Relaxed structures: Zn(0001) on Ti-ended Ti2GaC(0001) (211 MAX structure)

The metal film is strained to fit the substrate, and the learned potential PET-MAD placed it. DFT then relaxed the substrate's upper half and the film's two nearest planes, with the rest of the film rigid.

The interface (14 C, 14 Ga, 28 Ti and 36 Zn atoms), relaxed in r2SCAN+rVV10:
92
Lattice="-7.6529 2.6511 0 -6.1224 -5.3021 0 0 0 31.2405" pbc="T T F"
Ga -7.654 -4.418 5.5
Ga -12.246 -1.767 5.5
Ga -9.184 -1.767 5.5
Ga -6.123 -1.767 5.5
Ga -3.062 -1.767 5.5
Ga -7.654 0.884 5.5
Ga -4.593 0.884 5.5
Ti -9.183 -3.534 7.637
Ti -6.122 -3.534 7.637
Ti -10.714 -0.883 7.637
Ti -7.652 -0.883 7.637
Ti -4.591 -0.883 7.637
Ti -1.53 -0.883 7.637
Ti -6.122 1.768 7.637
C -10.714 -2.651 8.8
C -7.653 -2.651 8.8
C -4.592 -2.651 8.8
C -9.183 0 8.8
C -6.122 0 8.8
C -3.061 0 8.8
C 0 0 8.8
Ti -7.653 -4.418 9.931
Ti -12.245 -1.767 9.931
Ti -9.184 -1.767 9.931
Ti -6.122 -1.767 9.931
Ti -3.061 -1.767 9.931
Ti -7.653 0.884 9.931
Ti -4.592 0.884 9.931
Ga -9.189 -3.542 12.127
Ga -6.14 -3.545 12.123
Ga -10.713 -0.867 12.123
Ga -7.655 -0.883 12.119
Ga -4.583 -0.885 12.127
Ga -1.535 -0.876 12.127
Ga -6.109 1.757 12.123
Ti -7.671 -4.422 14.327
Ti -12.244 -1.769 14.307
Ti -9.193 -1.763 14.298
Ti -6.123 -1.781 14.299
Ti -3.053 -1.754 14.326
Ti -7.643 0.887 14.299
Ti -4.581 0.867 14.326
C -7.675 -2.655 15.446
C -4.589 -2.669 15.442
C -13.763 -2.642 15.441
C -10.729 -2.647 15.44
C -9.175 0.019 15.447
C -6.109 -0.02 15.445
C -3.061 -0.001 15.51
Ti -7.653 -0.885 16.538
Ti -9.242 -3.491 16.613
Ti -6.143 -3.522 16.587
Ti -4.601 -0.959 16.613
Ti -10.69 -0.876 16.587
Ti -1.463 -0.856 16.614
Ti -6.125 1.74 16.587
Zn -6.594 -1.935 18.81
Zn -9.082 -1.285 18.811
Zn -7.27 0.551 18.813
Zn -5.962 -4.976 18.852
Zn -8.246 -4.105 18.932
Zn -4.386 -2.958 18.853
Zn -11.073 -2.687 18.85
Zn -2.472 -1.44 18.936
Zn -4.589 0.194 18.937
Zn -7.061 -3.528 21.124
Zn -9.64 -2.72 21.06
Zn -12.246 -1.778 21.148
Zn -5.082 -1.702 21.063
Zn -7.658 -0.895 21.073
Zn -10.236 -0.096 21.128
Zn -5.678 0.938 21.122
Zn -8.249 1.737 21.061
Zn -3.068 -0.007 21.157
Zn -6.128 -4.725 23.334
Zn -8.679 -3.842 23.334
Zn -11.23 -2.958 23.334
Zn -4.087 -2.958 23.334
Zn -6.638 -2.074 23.334
Zn -9.189 -1.191 23.334
Zn -2.046 -1.191 23.334
Zn -4.597 -0.307 23.334
Zn -7.148 0.577 23.334
Zn -7.148 -3.547 25.705
Zn -9.699 -2.663 25.705
Zn -12.25 -1.78 25.705
Zn -5.107 -1.78 25.705
Zn -7.658 -0.896 25.705
Zn -10.209 -0.012 25.705
Zn -3.066 -0.012 25.705
Zn -5.617 0.871 25.705
Zn -8.168 1.755 25.705

The strained film alone (36 Zn atoms), relaxed in r2SCAN+rVV10:
36
Lattice="-7.6529 2.6511 0 -6.1224 -5.3021 0 0 0 31.2405" pbc="T T F"
Zn -6.149 -4.732 18.782
Zn -8.683 -3.84 18.758
Zn -11.217 -2.975 18.784
Zn -4.076 -2.939 18.782
Zn -6.61 -2.069 18.784
Zn -9.197 -1.215 18.784
Zn -2.04 -1.186 18.762
Zn -4.593 -0.312 18.76
Zn -7.165 0.593 18.782
Zn -7.165 -3.548 21.076
Zn -9.709 -2.658 21.1
Zn -12.257 -1.782 21.08
Zn -5.116 -1.789 21.098
Zn -7.664 -0.897 21.096
Zn -10.21 -0.003 21.078
Zn -3.072 -0.012 21.086
Zn -5.617 0.86 21.076
Zn -8.166 1.753 21.098
Zn -6.128 -4.725 23.334
Zn -8.679 -3.842 23.334
Zn -11.23 -2.958 23.334
Zn -4.087 -2.958 23.334
Zn -6.638 -2.074 23.334
Zn -9.189 -1.191 23.334
Zn -2.046 -1.191 23.334
Zn -4.597 -0.307 23.334
Zn -7.148 0.577 23.334
Zn -7.148 -3.547 25.705
Zn -9.699 -2.663 25.705
Zn -12.25 -1.78 25.705
Zn -5.107 -1.78 25.705
Zn -7.658 -0.896 25.705
Zn -10.209 -0.012 25.705
Zn -3.066 -0.012 25.705
Zn -5.617 0.871 25.705
Zn -8.168 1.755 25.705

The substrate's slab alone (14 C, 14 Ga and 28 Ti atoms), relaxed in r2SCAN+rVV10:
56
Lattice="-7.6529 2.6511 0 -6.1224 -5.3021 0 0 0 31.2405" pbc="T T F"
Ga -7.654 -4.418 5.5
Ga -12.246 -1.767 5.5
Ga -9.184 -1.767 5.5
Ga -6.123 -1.767 5.5
Ga -3.062 -1.767 5.5
Ga -7.654 0.884 5.5
Ga -4.593 0.884 5.5
Ti -9.183 -3.534 7.637
Ti -6.122 -3.534 7.637
Ti -10.714 -0.883 7.637
Ti -7.652 -0.883 7.637
Ti -4.591 -0.883 7.637
Ti -1.53 -0.883 7.637
Ti -6.122 1.768 7.637
C -10.714 -2.651 8.8
C -7.653 -2.651 8.8
C -4.592 -2.651 8.8
C -9.183 0 8.8
C -6.122 0 8.8
C -3.061 0 8.8
C 0 0 8.8
Ti -7.653 -4.418 9.931
Ti -12.245 -1.767 9.931
Ti -9.184 -1.767 9.931
Ti -6.122 -1.767 9.931
Ti -3.061 -1.767 9.931
Ti -7.653 0.884 9.931
Ti -4.592 0.884 9.931
Ga -9.183 -3.535 12.116
Ga -6.122 -3.535 12.116
Ga -10.714 -0.884 12.116
Ga -7.653 -0.884 12.116
Ga -4.592 -0.884 12.116
Ga -1.531 -0.884 12.116
Ga -6.122 1.767 12.116
Ti -7.654 -4.418 14.291
Ti -12.246 -1.767 14.291
Ti -9.185 -1.767 14.291
Ti -6.123 -1.767 14.291
Ti -3.062 -1.767 14.291
Ti -7.654 0.884 14.291
Ti -4.593 0.884 14.291
C -10.715 -2.651 15.458
C -7.654 -2.651 15.458
C -4.593 -2.651 15.458
C -9.185 0.001 15.458
C -6.124 0.001 15.458
C -3.062 0 15.458
C -0.001 0.001 15.458
Ti -9.184 -3.534 16.573
Ti -6.123 -3.534 16.573
Ti -10.715 -0.883 16.573
Ti -7.654 -0.883 16.573
Ti -4.593 -0.883 16.573
Ti -1.531 -0.883 16.573
Ti -6.123 1.768 16.573

The strained film alone (36 Zn atoms), relaxed in r2SCAN+rVV10:
36
Lattice="-7.6529 2.6511 0 -6.1224 -5.3021 0 0 0 31.2405" pbc="T T F"
Zn -5.751 -4.625 18.987
Zn -8.302 -3.741 18.987
Zn -10.853 -2.858 18.987
Zn -3.71 -2.858 18.987
Zn -6.261 -1.974 18.987
Zn -8.812 -1.09 18.987
Zn -1.67 -1.09 18.987
Zn -4.221 -0.207 18.987
Zn -6.772 0.677 18.987
Zn -6.774 -3.449 21.323
Zn -9.325 -2.565 21.323
Zn -11.876 -1.681 21.323
Zn -4.733 -1.681 21.323
Zn -7.284 -0.798 21.323
Zn -9.835 0.086 21.323
Zn -2.692 0.086 21.323
Zn -5.243 0.97 21.323
Zn -7.794 1.853 21.323
Zn -5.75 -4.627 23.599
Zn -8.301 -3.743 23.599
Zn -10.852 -2.859 23.599
Zn -3.709 -2.859 23.599
Zn -6.26 -1.976 23.599
Zn -8.811 -1.092 23.599
Zn -1.669 -1.092 23.599
Zn -4.22 -0.208 23.599
Zn -6.771 0.676 23.599
Zn -6.771 -3.448 25.97
Zn -9.322 -2.565 25.97
Zn -11.873 -1.681 25.97
Zn -4.73 -1.681 25.97
Zn -7.281 -0.797 25.97
Zn -9.832 0.087 25.97
Zn -2.689 0.086 25.97
Zn -5.24 0.97 25.97
Zn -7.791 1.854 25.97
